Relaxed structures: Na3BaLuSe4

A uniaxial stress strained Na3BaLuSe4 along [001]. Positive strain is tensile. Indices refer to the conventional cell of the ordered crystal (P-43m). The atoms and the rest of the lattice relaxed, so that the only stress is the imposed one.

Na3BaLuSe4 (P-43m), relaxed in PBEsol (VASP):
{"group": "P-43m", "cell": {"a": 6.643}, "sites": [["Ba", "1a", 0, 0, 0], ["Lu", "1b", 0.5, 0.5, 0.5], ["Na", "3d", 0, 0, 0.5], ["Se", "4e", 0.2665, 0.2665, 0.7335]]}

Na3BaLuSe4 (P-43m), +0.5% uniaxial strain along [001], relaxed in PBEsol (VASP):
{"group": "P-42m", "cell": {"a": 6.63, "c": 6.676}, "sites": [["Ba", "1a", 0, 0, 0], ["Lu", "1b", 0.5, 0.5, 0.5], ["Na", "1c", 0, 0, 0.5], ["Na", "2e", 0, 0.5, 0], ["Se", "4n", 0.2666, 0.2666, 0.7337]]}

Na3BaLuSe4 (P-43m), +1% uniaxial strain along [001], relaxed in PBEsol (VASP):
{"group": "P-42m", "cell": {"a": 6.618, "c": 6.709}, "sites": [["Ba", "1a", 0, 0, 0], ["Lu", "1b", 0.5, 0.5, 0.5], ["Na", "1c", 0, 0, 0.5], ["Na", "2e", 0, 0.5, 0], ["Se", "4n", 0.2666, 0.2666, 0.7338]]}

Na3BaLuSe4 (P-43m), +1.5% uniaxial strain along [001], relaxed in PBEsol (VASP):
{"group": "P-42m", "cell": {"a": 6.606, "c": 6.742}, "sites": [["Ba", "1a", 0, 0, 0], ["Lu", "1b", 0.5, 0.5, 0.5], ["Na", "1c", 0, 0, 0.5], ["Na", "2e", 0, 0.5, 0], ["Se", "4n", 0.2667, 0.2667, 0.7339]]}

Na3BaLuSe4 (P-43m), +1.5% uniaxial strain along [001], other dimensions held, relaxed in PBEsol (VASP):
{"group": "P-42m", "cell": {"a": 6.643, "c": 6.742}, "sites": [["Ba", "1a", 0, 0, 0], ["Lu", "1b", 0.5, 0.5, 0.5], ["Na", "1c", 0, 0, 0.5], ["Na", "2e", 0, 0.5, 0], ["Se", "4n", 0.2667, 0.2667, 0.7337]]}
